Relaxed structures from a DFT study of Ag on Al's site at the 1/2⟨110⟩ edge dislocation in Al (Fm-3m)

They can include metastable forms and reference structures, such as a clean host or a free molecule. Learned potentials proposed many of the starting structures, and made any amorphous part.

The defect in the dipole's cell (AgAl743), relaxed in PBEsol with the first 506 atoms held:
744
Lattice="44.2214 0 0 0.0733 27.8419 2.4589 0 0 9.8355" pbc="T T T"
Al 5.705 1.381 0.748
Al 17.616 1.38 0.744
Al 8.663 1.494 0.717
Al 11.652 1.538 0.703
Al 14.649 1.497 0.713
Al 44.054 1.094 0.795
Al 2.763 1.239 0.775
Al 20.571 1.227 0.774
Al 29.549 7.71 0.784
Al 32.38 7.662 0.786
Al 35.214 7.672 0.785
Al 38.047 7.735 0.78
Al 26.724 7.805 0.781
Al 40.875 7.838 0.775
Al 23.913 7.932 0.781
Al 43.688 7.966 0.775
Al 2.254 8.104 0.787
Al 21.132 8.079 0.795
Al 18.395 8.247 0.841
Al 4.997 8.258 0.827
Al 7.69 8.405 0.917
Al 15.707 8.394 0.939
Al 10.361 8.413 1.019
Al 13.035 8.398 1.031
Al 7.086 3.719 1.524
Al 16.238 3.718 1.517
Al 10.112 3.793 1.476
Al 13.195 3.79 1.47
Al 39.597 3.172 1.621
Al 25.085 3.265 1.61
Al 42.499 3.298 1.605
Al 1.188 3.435 1.587
Al 22.164 3.411 1.589
Al 4.118 3.578 1.564
Al 19.221 3.568 1.561
Al 30.992 10.008 1.591
Al 33.796 9.988 1.591
Al 36.602 10.023 1.591
Al 28.193 10.083 1.593
Al 39.405 10.11 1.591
Al 25.406 10.202 1.598
Al 42.198 10.234 1.595
Al 0.751 10.38 1.605
Al 22.637 10.352 1.61
Al 3.505 10.539 1.625
Al 19.889 10.521 1.634
Al 0.529 17.454 1.637
Al 3.306 17.599 1.646
Al 20.097 17.596 1.641
Al 6.101 17.719 1.649
Al 17.312 17.719 1.646
Al 8.904 17.8 1.65
Al 11.71 17.828 1.65
Al 14.514 17.8 1.649
Al 6.241 10.697 1.658
Al 17.155 10.689 1.668
Al 8.977 10.79 1.696
Al 11.7 10.8 1.716
Al 14.421 10.78 1.704
Al 11.655 6.036 2.095
Al 8.524 6.027 2.199
Al 14.783 6.018 2.173
Al 5.454 5.922 2.335
Al 17.883 5.912 2.322
Al 32.364 5.342 2.441
Al 29.497 5.393 2.436
Al 35.23 5.352 2.439
Al 38.097 5.42 2.431
Al 26.625 5.492 2.425
Al 40.967 5.527 2.42
Al 23.745 5.62 2.411
Al 43.842 5.652 2.407
Al 2.512 5.784 2.388
Al 20.845 5.761 2.386
Al 40.745 12.508 2.413
Al 24.095 12.63 2.425
Al 43.51 12.657 2.426
Al 2.047 12.819 2.445
Al 21.346 12.799 2.448
Al 1.468 26.739 2.443
Al 22.008 26.727 2.445
Al 4.394 26.88 2.424
Al 19.069 26.879 2.423
Al 7.321 27.003 2.404
Al 16.133 27.007 2.401
Al 4.802 12.976 2.467
Al 18.598 12.964 2.473
Al 7.563 13.094 2.491
Al 10.326 13.146 2.512
Al 13.083 13.143 2.515
Al 15.841 13.085 2.497
Al 1.818 19.867 2.466
Al 4.633 19.992 2.464
Al 18.784 19.995 2.46
Al 7.463 20.091 2.46
Al 10.297 20.148 2.455
Al 13.13 20.15 2.454
Al 15.961 20.096 2.456
Al 42.76 26.595 2.463
Al 22.045 1.147 3.245
Al 1.297 1.166 3.244
Al 4.233 1.311 3.221
Al 19.095 1.305 3.219
Al 7.181 1.444 3.191
Al 16.135 1.446 3.186
Al 10.153 1.526 3.166
Al 13.155 1.528 3.164
Al 30.964 7.679 3.245
Al 33.797 7.66 3.245
Al 36.631 7.697 3.241
Al 28.135 7.753 3.241
Al 39.463 7.782 3.236
Al 25.316 7.866 3.239
Al 42.284 7.9 3.233
Al 0.865 8.034 3.237
Al 22.517 8.003 3.244
Al 42.077 14.936 3.246
Al 42.591 1.023 3.263
Al 3.632 8.179 3.261
Al 19.757 8.16 3.271
Al 6.349 8.34 3.325
Al 17.047 8.333 3.343
Al 0.611 15.098 3.266
Al 22.78 15.08 3.26
Al 20.027 15.244 3.281
Al 3.373 15.255 3.282
Al 6.145 15.385 3.292
Al 17.263 15.379 3.293
Al 8.927 15.467 3.3
Al 11.709 15.494 3.305
Al 14.488 15.464 3.302
Al 0.233 22.114 3.297
Al 3.112 22.243 3.283
Al 20.329 22.245 3.282
Al 5.983 22.359 3.272
Al 8.851 22.444 3.263
Al 14.583 22.448 3.261
Al 17.453 22.364 3.269
Al 11.717 22.477 3.258
Al 9.027 8.428 3.433
Al 11.697 8.394 3.499
Al 14.37 8.41 3.452
Al 11.652 3.796 3.923
Al 2.65 3.506 4.036
Al 20.697 3.488 4.035
Al 17.735 3.647 4
Al 5.596 3.651 4.005
Al 8.59 3.769 3.958
Al 14.726 3.768 3.95
Al 32.394 9.991 4.05
Al 35.199 9.999 4.049
Al 38.005 10.061 4.05
Al 41.047 3.233 4.072
Al 23.627 3.337 4.059
Al 43.952 3.366 4.055
Al 29.592 10.04 4.051
Al 26.798 10.138 4.054
Al 40.803 10.168 4.051
Al 24.019 10.274 4.062
Al 43.587 10.305 4.057
Al 21.261 10.434 4.079
Al 2.13 10.458 4.072
Al 4.874 10.62 4.099
Al 18.521 10.609 4.109
Al 15.787 10.747 4.146
Al 7.609 10.757 4.136
Al 43.371 17.377 4.088
Al 1.915 17.529 4.102
Al 21.483 17.522 4.095
Al 4.702 17.663 4.107
Al 18.706 17.662 4.103
Al 7.502 17.765 4.108
Al 10.307 17.821 4.109
Al 13.113 17.821 4.108
Al 15.914 17.766 4.107
Al 1.567 24.467 4.101
Al 4.472 24.598 4.084
Al 18.979 24.6 4.082
Al 7.372 24.71 4.068
Al 16.072 24.715 4.065
Al 10.271 24.779 4.057
Al 13.17 24.782 4.056
Al 10.341 10.801 4.169
Al 13.059 10.794 4.173
Al 10.096 6.039 4.586
Al 13.213 6.032 4.57
Al 6.968 5.985 4.738
Al 16.353 5.978 4.715
Al 19.376 5.836 4.822
Al 3.973 5.853 4.828
Al 11.724 27.094 4.846
Al 33.797 5.339 4.899
Al 28.062 5.438 4.89
Al 30.931 5.361 4.898
Al 36.663 5.38 4.894
Al 39.532 5.47 4.885
Al 25.187 5.554 4.878
Al 42.403 5.588 4.873
Al 1.063 5.718 4.858
Al 22.299 5.689 4.859
Al 39.358 12.445 4.867
Al 25.473 12.552 4.875
Al 42.129 12.58 4.878
Al 0.669 12.738 4.894
Al 22.72 12.714 4.894
Al 3.424 12.899 4.914
Al 19.973 12.884 4.919
Al 6.181 13.042 4.938
Al 17.221 13.032 4.944
Al 0.419 19.799 4.922
Al 3.223 19.931 4.925
Al 20.191 19.933 4.919
Al 6.047 20.046 4.921
Al 17.374 20.05 4.917
Al 8.88 20.126 4.916
Al 14.546 20.129 4.914
Al 11.713 20.156 4.913
Al 44.226 26.667 4.911
Al 2.931 26.811 4.892
Al 20.538 26.804 4.893
Al 5.857 26.946 4.872
Al 17.601 26.947 4.871
Al 8.787 27.05 4.854
Al 14.664 27.054 4.852
Al 8.945 13.128 4.961
Al 14.462 13.121 4.967
Al 11.705 13.151 4.976
Al 8.663 1.494 5.635
Al 11.652 1.538 5.621
Al 14.649 1.497 5.631
Al 44.054 1.094 5.713
Al 2.763 1.239 5.692
Al 20.571 1.227 5.692
Al 5.705 1.381 5.666
Al 17.616 1.38 5.662
Al 29.549 7.71 5.702
Al 32.38 7.662 5.704
Al 35.214 7.672 5.702
Al 38.047 7.735 5.698
Al 26.724 7.805 5.698
Al 40.875 7.838 5.693
Al 23.913 7.932 5.698
Al 43.688 7.966 5.693
Al 2.254 8.104 5.704
Al 21.132 8.079 5.712
Al 4.997 8.258 5.745
Al 43.454 15.017 5.716
Al 1.99 15.178 5.734
Al 21.405 15.164 5.73
Al 4.758 15.325 5.746
Al 18.647 15.317 5.747
Al 1.674 22.179 5.749
Al 4.548 22.304 5.736
Al 18.89 22.308 5.734
Al 7.418 22.407 5.726
Al 16.018 22.412 5.723
Al 10.284 22.468 5.719
Al 13.15 22.47 5.718
Al 18.395 8.247 5.759
Al 7.69 8.405 5.835
Al 7.536 15.433 5.756
Al 15.876 15.428 5.757
Al 10.318 15.488 5.762
Al 13.099 15.486 5.763
Al 10.361 8.413 5.937
Al 13.035 8.397 5.948
Al 15.707 8.394 5.856
Al 7.086 3.719 6.442
Al 16.238 3.718 6.435
Al 10.112 3.792 6.393
Al 13.195 3.789 6.388
Al 39.597 3.172 6.539
Al 25.085 3.265 6.528
Al 42.499 3.298 6.522
Al 1.188 3.435 6.505
Al 22.164 3.411 6.507
Al 4.118 3.578 6.481
Al 19.221 3.568 6.479
Al 30.992 10.008 6.509
Al 33.796 9.988 6.508
Al 36.602 10.023 6.508
Al 28.193 10.083 6.511
Al 39.405 10.11 6.509
Al 25.406 10.202 6.516
Al 42.198 10.234 6.512
Al 0.751 10.38 6.522
Al 22.637 10.352 6.528
Al 3.505 10.539 6.543
Al 20.435 24.532 6.55
Al 5.922 24.658 6.534
Al 17.525 24.662 6.532
Al 8.822 24.752 6.52
Al 11.72 24.79 6.514
Al 14.621 24.756 6.518
Al 19.889 10.521 6.552
Al 6.241 10.697 6.576
Al 17.155 10.689 6.586
Al 8.977 10.79 6.614
Al 11.7 10.8 6.634
Al 14.421 10.78 6.622
Al 0.529 17.454 6.555
Al 3.306 17.599 6.564
Al 20.097 17.596 6.559
Al 6.101 17.719 6.567
Al 17.312 17.719 6.564
Al 8.904 17.8 6.567
Al 11.71 17.828 6.567
Al 14.514 17.8 6.566
Al 0.112 24.398 6.568
Al 3.02 24.534 6.551
Al 11.655 6.036 7.013
Al 8.525 6.027 7.116
Al 14.782 6.018 7.09
Al 17.883 5.912 7.24
Al 38.097 5.42 7.349
Al 26.625 5.492 7.343
Al 40.967 5.527 7.338
Al 23.745 5.62 7.328
Al 43.842 5.652 7.325
Al 2.512 5.784 7.306
Al 20.845 5.761 7.304
Al 5.454 5.922 7.253
Al 40.745 12.508 7.331
Al 24.095 12.63 7.343
Al 43.51 12.657 7.344
Al 4.394 26.88 7.342
Al 19.069 26.879 7.341
Al 7.321 27.003 7.321
Al 16.133 27.007 7.319
Al 10.255 27.081 7.307
Al 13.195 27.084 7.307
Al 32.364 5.342 7.358
Al 29.497 5.393 7.354
Al 35.23 5.352 7.356
Al 2.047 12.819 7.362
Al 21.346 12.799 7.365
Al 4.802 12.976 7.385
Al 18.598 12.964 7.391
Al 7.563 13.094 7.408
Al 10.326 13.146 7.43
Al 13.083 13.143 7.433
Al 15.841 13.085 7.415
Al 1.818 19.867 7.383
Al 4.633 19.992 7.382
Al 18.784 19.995 7.377
Al 7.463 20.091 7.377
Al 10.297 20.148 7.373
Al 13.13 20.15 7.372
Al 15.961 20.096 7.374
Al 42.76 26.595 7.38
Al 1.468 26.739 7.361
Al 22.008 26.727 7.363
Al 4.233 1.311 8.139
Al 19.095 1.305 8.136
Al 7.181 1.444 8.108
Al 16.135 1.446 8.104
Al 10.153 1.526 8.083
Al 13.154 1.528 8.081
Al 42.591 1.023 8.18
Al 22.045 1.147 8.163
Al 1.297 1.166 8.161
Al 30.964 7.68 8.162
Al 33.797 7.66 8.162
Al 36.631 7.697 8.159
Al 28.135 7.753 8.158
Al 39.463 7.782 8.153
Al 25.316 7.866 8.156
Al 42.284 7.9 8.15
Al 0.865 8.034 8.155
Al 22.518 8.003 8.161
Al 3.632 8.179 8.178
Al 19.757 8.159 8.188
Al 6.349 8.34 8.242
Al 42.077 14.936 8.164
Al 0.611 15.098 8.184
Al 22.78 15.08 8.178
Al 20.027 15.244 8.198
Al 3.373 15.255 8.199
Al 6.145 15.385 8.21
Al 17.263 15.379 8.211
Al 8.927 15.467 8.218
Al 11.709 15.494 8.223
Al 14.488 15.464 8.22
Al 0.233 22.114 8.215
Al 3.112 22.243 8.201
Al 20.329 22.245 8.2
Al 5.983 22.359 8.19
Al 8.851 22.444 8.18
Al 14.583 22.448 8.178
Al 17.453 22.364 8.187
Al 11.717 22.477 8.176
Al 17.047 8.334 8.26
Al 9.026 8.428 8.35
Al 11.697 8.394 8.416
Al 14.37 8.41 8.369
Al 11.652 3.796 8.841
Al 17.735 3.647 8.917
Al 5.597 3.651 8.922
Al 8.59 3.769 8.875
Al 14.726 3.768 8.867
Al 41.047 3.233 8.989
Al 23.627 3.337 8.976
Al 43.952 3.366 8.972
Al 2.649 3.506 8.953
Al 20.697 3.488 8.953
Al 29.592 10.04 8.968
Al 32.394 9.991 8.967
Al 35.199 9.999 8.967
Al 26.798 10.138 8.971
Al 38.005 10.061 8.967
Al 40.803 10.168 8.969
Al 24.019 10.274 8.979
Al 43.587 10.305 8.975
Al 21.261 10.434 8.996
Al 2.13 10.458 8.99
Al 4.874 10.62 9.017
Al 18.522 10.609 9.026
Al 43.371 17.377 9.005
Al 1.915 17.529 9.019
Al 21.483 17.522 9.012
Al 4.702 17.663 9.024
Al 18.706 17.662 9.021
Al 7.502 17.765 9.025
Al 10.307 17.821 9.026
Al 13.113 17.821 9.025
Al 15.914 17.766 9.024
Al 1.567 24.467 9.018
Al 4.472 24.598 9.001
Al 18.979 24.6 8.999
Al 7.372 24.71 8.985
Al 16.072 24.715 8.983
Al 10.271 24.779 8.975
Al 13.17 24.782 8.974
Al 15.787 10.747 9.063
Al 7.609 10.757 9.053
Al 10.341 10.801 9.086
Al 13.059 10.794 9.09
Al 10.095 6.039 9.503
Al 13.213 6.032 9.488
Al 16.352 5.978 9.631
Al 19.376 5.836 9.739
Al 3.973 5.853 9.745
Al 6.968 5.985 9.654
Al 33.797 5.339 9.816
Al 28.062 5.438 9.807
Al 30.931 5.361 9.815
Al 36.663 5.38 9.811
Al 39.532 5.47 9.802
Al 25.187 5.554 9.795
Al 42.403 5.588 9.79
Al 1.063 5.718 9.775
Al 22.299 5.689 9.777
Al 39.358 12.445 9.784
Al 25.473 12.552 9.792
Al 42.129 12.58 9.795
Al 0.669 12.738 9.811
Al 22.72 12.714 9.812
Al 3.424 12.899 9.832
Al 19.973 12.884 9.837
Al 0.419 19.799 9.839
Al 3.223 19.932 9.842
Al 20.191 19.933 9.836
Al 6.047 20.046 9.838
Al 17.374 20.05 9.834
Al 8.88 20.126 9.833
Al 14.546 20.129 9.831
Al 11.713 20.156 9.83
Al 44.226 26.667 9.828
Al 2.931 26.811 9.81
Al 20.538 26.804 9.81
Al 5.857 26.946 9.79
Al 17.601 26.948 9.788
Al 8.787 27.05 9.771
Al 11.724 27.094 9.764
Al 14.664 27.054 9.77
Al 6.181 13.042 9.855
Al 17.221 13.032 9.861
Al 8.945 13.128 9.878
Al 14.462 13.122 9.884
Al 11.705 13.151 9.893
Al 43.454 15.017 10.633
Al 21.405 15.164 10.648
Al 7.418 22.407 10.643
Al 16.018 22.412 10.64
Al 10.284 22.468 10.636
Al 13.15 22.47 10.635
Al 1.99 15.178 10.651
Al 4.758 15.325 10.664
Al 18.647 15.317 10.664
Al 7.536 15.433 10.673
Al 15.876 15.428 10.674
Al 10.318 15.488 10.68
Al 13.099 15.486 10.681
Al 1.674 22.179 10.666
Al 4.548 22.304 10.654
Al 18.89 22.308 10.651
Al 17.525 24.662 11.449
Al 8.822 24.751 11.437
Al 11.72 24.79 11.431
Al 14.621 24.756 11.435
Al 0.112 24.398 11.485
Al 3.02 24.534 11.468
Al 20.435 24.532 11.468
Al 5.922 24.658 11.452
Al 10.255 27.081 12.225
Al 13.195 27.084 12.224
Al 29.393 0.793 0.841
Al 38.203 0.827 0.835
Al 26.454 0.92 0.82
Al 41.129 0.953 0.814
Al 23.516 1.069 0.797
Al 32.33 0.715 0.853
Al 35.267 0.736 0.85
Al 31.078 17.028 1.534
Al 33.793 17.013 1.527
Al 36.521 17.03 1.55
Al 33.798 3.025 1.643
Al 27.996 3.139 1.627
Al 30.9 3.05 1.64
Al 36.697 3.072 1.636
Al 28.341 17.107 1.564
Al 39.257 17.136 1.588
Al 25.608 17.27 1.6
Al 41.995 17.297 1.619
Al 22.863 17.442 1.626
Al 32.453 19.445 2.202
Al 35.131 19.384 2.231
Al 29.773 19.394 2.278
Al 37.801 19.422 2.342
Al 32.405 12.325 2.393
Al 35.186 12.333 2.395
Al 29.627 12.378 2.398
Al 37.969 12.394 2.404
Al 26.855 12.482 2.409
Al 27.091 19.543 2.384
Al 40.499 19.579 2.423
Al 24.366 19.716 2.44
Al 43.249 19.729 2.456
Al 21.591 19.865 2.458
Al 30.88 26.296 2.528
Al 33.879 26.26 2.536
Al 36.869 26.333 2.524
Al 27.907 26.42 2.501
Al 39.822 26.452 2.489
Al 24.953 26.569 2.469
Al 31.041 14.688 3.187
Al 33.794 14.664 3.181
Al 36.557 14.695 3.199
Al 28.28 14.77 3.208
Al 39.321 14.789 3.224
Al 25.526 14.91 3.235
Al 30.863 0.748 3.304
Al 33.799 0.718 3.309
Al 36.736 0.774 3.301
Al 27.923 0.852 3.289
Al 39.666 0.887 3.283
Al 24.986 0.993 3.267
Al 26.139 21.959 3.337
Al 41.557 21.98 3.323
Al 23.214 22.107 3.299
Al 29.145 21.812 3.443
Al 38.583 21.846 3.4
Al 35.515 21.764 3.547
Ag 32.294 21.851 3.521
Al 32.437 17.032 3.984
Al 35.157 17.008 3.993
Al 29.712 17.056 4.006
Al 37.891 17.07 4.029
Al 26.977 17.185 4.041
Al 32.349 3.03 4.1
Al 35.248 3.04 4.099
Al 29.448 3.088 4.093
Al 38.148 3.118 4.089
Al 26.541 3.199 4.079
Al 40.626 17.215 4.064
Al 24.238 17.358 4.074
Al 39.936 24.183 4.147
Al 24.824 24.308 4.124
Al 42.875 24.328 4.119
Al 21.893 24.46 4.101
Al 30.795 24.035 4.215
Al 33.902 23.996 4.23
Al 36.959 24.059 4.203
Al 27.788 24.15 4.165
Al 31.124 19.431 4.679
Al 33.795 19.422 4.654
Al 36.464 19.381 4.745
Al 28.447 19.461 4.795
Al 39.145 19.495 4.848
Al 31.015 12.344 4.854
Al 33.796 12.321 4.852
Al 28.239 12.424 4.862
Al 36.578 12.356 4.858
Al 25.741 19.634 4.877
Al 41.869 19.656 4.903
Al 22.985 19.792 4.911
Al 26.426 26.493 4.944
Al 41.293 26.523 4.933
Al 23.479 26.649 4.914
Al 32.38 26.262 4.991
Al 35.384 26.293 4.989
Al 29.385 26.359 4.975
Al 38.351 26.389 4.966
Al 32.418 14.671 5.639
Al 35.176 14.672 5.648
Al 26.456 0.918 5.738
Al 41.129 0.953 5.732
Al 23.516 1.069 5.716
Al 29.66 14.72 5.656
Al 37.941 14.733 5.671
Al 26.902 14.834 5.68
Al 40.7 14.858 5.694
Al 24.153 14.994 5.706
Al 21.77 22.178 5.748
Al 32.331 0.726 5.769
Al 35.271 0.739 5.767
Al 29.391 0.794 5.757
Al 38.201 0.825 5.752
Al 27.641 21.885 5.842
Al 40.085 21.91 5.808
Al 24.67 22.035 5.772
Al 43.011 22.048 5.766
Al 37.046 21.793 5.938
Al 30.782 21.804 6.006
Al 33.892 21.781 6.045
Al 31.077 17.035 6.45
Al 33.796 17.016 6.443
Al 27.994 3.139 6.545
Al 36.522 17.03 6.468
Al 28.345 17.113 6.481
Al 39.258 17.136 6.506
Al 25.611 17.274 6.517
Al 41.995 17.297 6.537
Al 22.864 17.443 6.545
Al 30.899 3.05 6.557
Al 33.799 3.025 6.561
Al 36.699 3.073 6.554
Al 29.296 24.08 6.64
Al 38.456 24.115 6.63
Al 26.3 24.229 6.6
Al 41.409 24.256 6.59
Al 23.356 24.385 6.57
Al 32.357 24.028 6.713
Al 35.432 24.021 6.67
Al 32.456 19.431 7.111
Al 35.128 19.396 7.147
Al 29.788 19.42 7.196
Al 32.405 12.327 7.311
Al 35.186 12.331 7.314
Al 29.627 12.377 7.317
Al 37.969 12.393 7.321
Al 26.854 12.482 7.326
Al 37.8 19.422 7.259
Al 27.102 19.548 7.302
Al 40.499 19.578 7.341
Al 24.37 19.717 7.358
Al 43.249 19.729 7.374
Al 21.592 19.865 7.376
Al 30.878 26.308 7.445
Al 36.87 26.331 7.438
Al 27.906 26.417 7.418
Al 39.825 26.453 7.408
Al 24.951 26.57 7.388
Al 33.889 26.277 7.454
Al 31.04 14.69 8.104
Al 33.796 14.664 8.099
Al 36.558 14.694 8.117
Al 28.279 14.768 8.126
Al 39.322 14.789 8.141
Al 33.8 0.719 8.232
Al 30.861 0.75 8.227
Al 36.737 0.774 8.221
Al 27.923 0.851 8.208
Al 39.665 0.886 8.2
Al 24.986 0.992 8.185
Al 25.526 14.91 8.151
Al 41.555 21.98 8.241
Al 23.216 22.108 8.217
Al 38.59 21.845 8.314
Al 26.138 21.96 8.254
Al 29.165 21.825 8.362
Al 32.341 21.786 8.518
Al 35.478 21.776 8.46
Al 32.438 17.022 8.903
Al 35.156 17.014 8.911
Al 29.71 17.058 8.924
Al 37.89 17.07 8.946
Al 32.349 3.028 9.02
Al 35.249 3.041 9.017
Al 29.447 3.088 9.011
Al 38.148 3.118 9.006
Al 26.541 3.199 8.996
Al 26.976 17.186 8.959
Al 40.625 17.216 8.982
Al 24.239 17.358 8.991
Al 24.823 24.308 9.043
Al 42.875 24.328 9.037
Al 21.894 24.46 9.019
Al 30.802 24.032 9.135
Al 36.954 24.057 9.108
Al 27.786 24.151 9.077
Al 39.938 24.185 9.067
Al 33.904 24.01 9.161
Al 31.12 19.409 9.608
Al 33.791 19.427 9.577
Al 36.462 19.383 9.657
Al 28.441 19.461 9.712
Al 31.015 12.345 9.772
Al 33.795 12.322 9.77
Al 28.239 12.423 9.779
Al 36.577 12.355 9.776
Al 39.143 19.496 9.765
Al 25.738 19.633 9.794
Al 41.867 19.656 9.821
Al 22.985 19.793 9.829
Al 23.479 26.648 9.833
Al 32.379 26.283 9.905
Al 35.381 26.292 9.911
Al 29.39 26.354 9.893
Al 38.347 26.386 9.882
Al 26.429 26.492 9.86
Al 41.294 26.523 9.852
Al 29.66 14.721 10.573
Al 32.418 14.668 10.557
Al 35.175 14.673 10.565
Al 37.94 14.733 10.588
Al 26.9 14.832 10.597
Al 40.7 14.858 10.612
Al 24.152 14.993 10.624
Al 40.084 21.912 10.728
Al 24.67 22.035 10.69
Al 43.012 22.047 10.683
Al 21.769 22.178 10.666
Al 37.058 21.791 10.836
Al 27.627 21.88 10.75
Al 30.71 21.783 10.899
Al 33.938 21.776 10.976
Al 38.449 24.114 11.546
Al 26.303 24.228 11.517
Al 41.411 24.256 11.508
Al 23.355 24.385 11.488
Al 32.341 24.016 11.583
Al 35.451 24.022 11.6
Al 29.276 24.083 11.564
